Relaxed surfaces of NaIrO3 (R-3)

Miller indices refer to the conventional cell with roughly a = 5.3 Å, c = 15.8 Å. A slab's termination, or an adsorbate's site, needn't be the most stable one. Unless it was free, the lattice is the bulk crystal's, which may come from another functional.

A (0001) slab (4 Ir, 4 Na and 12 O atoms), relaxed in RPBE:
20
Lattice="5.4131 0 0 -2.7065 4.6878 0 0 0 24.5592" pbc="T T F"
Na 0 0 7.75
O 2.161 0.01 8.497
O 4.323 1.866 8.497
O 1.635 2.811 8.497
Ir 2.707 1.563 9.599
Ir 0 3.125 9.564
O 1.039 1.837 10.661
O -1.636 2.87 10.661
O 0.596 4.67 10.661
Na 0 0 11.817
Na 0 3.125 12.742
O 1.636 0.256 13.898
O 4.374 1.289 13.898
O 2.11 3.144 13.898
Ir 0 0 14.996
Ir 2.707 1.563 14.96
O 3.778 0.314 16.062
O 1.09 1.259 16.062
O 3.252 3.115 16.062
Na 0 3.125 16.809

A (0001) slab with O added as an adsorbate (12 Ir, 12 Na and 37 O atoms), relaxed in RPBE with the first 30 atoms held:
61
Lattice="0 9.3757 0 -8.1196 4.6878 0 0 0 24.5592" pbc="T T F"
Na 0 0 6.5
Na -2.707 4.688 6.5
Na -5.413 9.376 6.5
O -1.09 1.866 7.247
O -3.778 2.811 7.247
O -5.958 4.698 7.247
O -0.545 4.698 7.247
O -3.796 6.554 7.247
O -6.485 7.499 7.247
O -1.072 7.499 7.247
O -3.252 9.386 7.247
O -6.503 11.242 7.247
Ir -2.707 1.563 8.349
Ir -5.413 3.125 8.314
Ir 0 3.125 8.314
Ir -5.413 6.25 8.349
Ir 0 6.25 8.349
Ir -2.707 7.813 8.314
O -1.636 2.87 9.411
O -4.817 4.67 9.411
O -7.08 6.524 9.411
O -1.667 6.524 9.411
O -4.342 7.557 9.411
O -7.523 9.357 9.411
O -2.11 9.357 9.411
O -4.374 11.212 9.411
O -7.049 12.245 9.411
Na 0 0 10.567
Na -2.707 4.688 10.567
Na -5.413 9.376 10.567
Na -0.018 3.086 11.533
Na -5.393 3.156 11.546
Na -2.686 7.843 11.507
O -6.474 10.597 12.478
O -3.209 3.171 12.612
O -6.515 5.047 12.587
O -1.077 4.987 12.578
O -3.742 5.975 12.581
O -5.953 7.841 12.58
O -0.611 7.895 12.709
O -3.7 9.635 12.735
O -1.043 1.293 12.939
Ir -8.076 10.924 13.624
Ir -2.683 4.738 13.712
Ir -5.378 6.287 13.673
Ir -5.434 9.395 13.68
Ir -2.779 1.629 13.829
Ir -8.016 4.653 13.854
O -7.12 9.566 14.66
O -4.576 10.841 14.678
O -7.266 12.373 14.659
O -4.267 5.117 14.822
O -1.553 5.959 14.767
O -4.906 7.847 14.791
O -2.221 3.202 14.873
O -6.916 5.931 14.862
O -1.093 9.176 15.405
O -2.356 9.863 15.378
Na -0.02 3.071 15.56
Na -5.309 3.312 15.717
Na -2.86 7.545 15.695

A (0001) slab with O2H added as an adsorbate (1 H, 12 Ir, 12 Na and 38 O atoms), relaxed in RPBE with the first 30 atoms held:
63
Lattice="0 9.3757 0 -8.1196 4.6878 0 0 0 24.5592" pbc="T T F"
Na 0 0 6.5
Na -2.707 4.688 6.5
Na -5.413 9.376 6.5
O -1.09 1.866 7.247
O -3.778 2.811 7.247
O -5.958 4.698 7.247
O -0.545 4.698 7.247
O -3.796 6.554 7.247
O -6.485 7.499 7.247
O -1.072 7.499 7.247
O -3.252 9.386 7.247
O -6.503 11.242 7.247
Ir -2.707 1.563 8.349
Ir -5.413 3.125 8.314
Ir 0 3.125 8.314
Ir -5.413 6.25 8.349
Ir 0 6.25 8.349
Ir -2.707 7.813 8.314
O -1.636 2.87 9.411
O -4.817 4.67 9.411
O -7.08 6.524 9.411
O -1.667 6.524 9.411
O -4.342 7.557 9.411
O -7.523 9.357 9.411
O -2.11 9.357 9.411
O -4.374 11.212 9.411
O -7.049 12.245 9.411
Na 0 0 10.567
Na -2.707 4.688 10.567
Na -5.413 9.376 10.567
Na -5.415 3.127 11.521
Na 0.001 3.126 11.508
Na -2.714 7.815 11.508
O -1.056 1.279 12.629
O -3.291 3.145 12.637
O -6.492 4.961 12.629
O -1.09 4.958 12.625
O -3.759 5.966 12.631
O -5.992 7.834 12.624
O -0.59 7.834 12.636
O -3.787 9.646 12.634
O -6.461 10.648 12.625
Ir -0.008 0.008 13.729
Ir -2.716 4.69 13.738
Ir -0.009 6.244 13.687
Ir -5.417 6.252 13.696
Ir -5.417 9.38 13.733
Ir -2.714 10.941 13.704
O -2.144 3.117 14.795
O -4.359 4.988 14.785
O -7.058 5.988 14.764
O -1.637 5.983 14.779
O -4.846 7.805 14.784
O -7.08 9.651 14.761
O -1.654 9.661 14.785
O -4.342 10.656 14.785
O -7.528 12.488 14.783
Na -0.007 3.127 15.732
Na -2.73 7.818 15.767
Na -5.336 3.136 15.935
H -7.955 12.427 16.384
O -8.066 12.42 17.392
O -6.756 12.515 17.843

A (0001) slab with O2H added as an adsorbate (1 H, 12 Ir, 12 Na and 38 O atoms), relaxed in RPBE with the first 30 atoms held:
63
Lattice="0 9.3757 0 -8.1196 4.6878 0 0 0 24.5592" pbc="T T F"
Na 0 0 6.5
Na -2.707 4.688 6.5
Na -5.413 9.376 6.5
O -1.09 1.866 7.247
O -3.778 2.811 7.247
O -5.958 4.698 7.247
O -0.545 4.698 7.247
O -3.796 6.554 7.247
O -6.485 7.499 7.247
O -1.072 7.499 7.247
O -3.252 9.386 7.247
O -6.503 11.242 7.247
Ir -2.707 1.563 8.349
Ir -5.413 3.125 8.314
Ir 0 3.125 8.314
Ir -5.413 6.25 8.349
Ir 0 6.25 8.349
Ir -2.707 7.813 8.314
O -1.636 2.87 9.411
O -4.817 4.67 9.411
O -7.08 6.524 9.411
O -1.667 6.524 9.411
O -4.342 7.557 9.411
O -7.523 9.357 9.411
O -2.11 9.357 9.411
O -4.374 11.212 9.411
O -7.049 12.245 9.411
Na 0 0 10.567
Na -2.707 4.688 10.567
Na -5.413 9.376 10.567
Na -5.411 3.125 11.506
Na -8.118 7.814 11.507
Na -2.705 7.814 11.519
O -1.046 1.27 12.617
O -3.296 3.146 12.645
O -6.486 4.952 12.631
O -1.074 4.955 12.632
O -3.751 5.958 12.623
O -5.987 7.834 12.62
O -0.573 7.828 12.624
O -3.786 9.65 12.64
O -6.453 10.664 12.65
Ir -2.696 1.56 13.697
Ir -2.704 4.69 13.736
Ir -5.407 6.25 13.692
Ir 0 6.252 13.701
Ir -5.412 9.368 13.739
Ir -8.118 14.061 13.729
O -2.119 3.115 14.778
O -4.352 4.982 14.784
O -7.039 5.967 14.781
O -1.634 5.979 14.775
O -4.833 7.796 14.766
O -7.066 9.657 14.782
O -1.645 9.661 14.763
O -4.329 10.655 14.824
O -7.551 12.492 14.788
Na -5.438 3.167 15.725
Na -8.113 7.799 15.731
Na -2.702 7.806 15.928
H -4.004 10.286 16.525
O -3.938 10.264 17.527
O -3.371 9.032 17.825

A (0001) slab (12 Ir, 12 Na and 36 O atoms), relaxed in RPBE with the first 30 atoms held:
60
Lattice="0 9.3757 0 -8.1196 4.6878 0 0 0 24.5592" pbc="T T F"
Na 0 0 6.5
Na -2.707 4.688 6.5
Na -5.413 9.376 6.5
O -1.09 1.866 7.247
O -3.778 2.811 7.247
O -5.958 4.698 7.247
O -0.545 4.698 7.247
O -3.796 6.554 7.247
O -6.485 7.499 7.247
O -1.072 7.499 7.247
O -3.252 9.386 7.247
O -6.503 11.242 7.247
Ir -2.707 1.563 8.349
Ir -5.413 3.125 8.314
Ir 0 3.125 8.314
Ir -5.413 6.25 8.349
Ir 0 6.25 8.349
Ir -2.707 7.813 8.314
O -1.636 2.87 9.411
O -4.817 4.67 9.411
O -7.08 6.524 9.411
O -1.667 6.524 9.411
O -4.342 7.557 9.411
O -7.523 9.357 9.411
O -2.11 9.357 9.411
O -4.374 11.212 9.411
O -7.049 12.245 9.411
Na 0 0 10.567
Na -2.707 4.688 10.567
Na -5.413 9.376 10.567
Na -0.006 3.125 11.484
Na -2.712 7.813 11.485
Na -5.42 12.5 11.485
O -1.046 1.292 12.646
O -3.313 3.144 12.643
O -6.493 4.943 12.642
O -1.078 4.94 12.645
O -3.754 5.978 12.643
O -6.021 7.831 12.644
O -0.605 7.831 12.642
O -3.786 9.63 12.642
O -6.46 10.665 12.643
Ir -2.716 4.687 13.741
Ir -0.009 6.25 13.705
Ir -5.422 6.25 13.705
Ir -5.422 9.376 13.741
Ir -0.008 9.375 13.741
Ir -2.715 10.938 13.705
O -2.175 3.114 14.81
O -4.351 5.002 14.805
O -7.037 5.944 14.808
O -1.625 5.946 14.807
O -4.879 7.802 14.808
O -7.056 9.692 14.808
O -1.644 9.69 14.807
O -4.332 10.634 14.806
O -7.582 12.49 14.804
Na -0.01 3.124 15.548
Na -2.717 7.813 15.552
Na -5.421 12.5 15.562
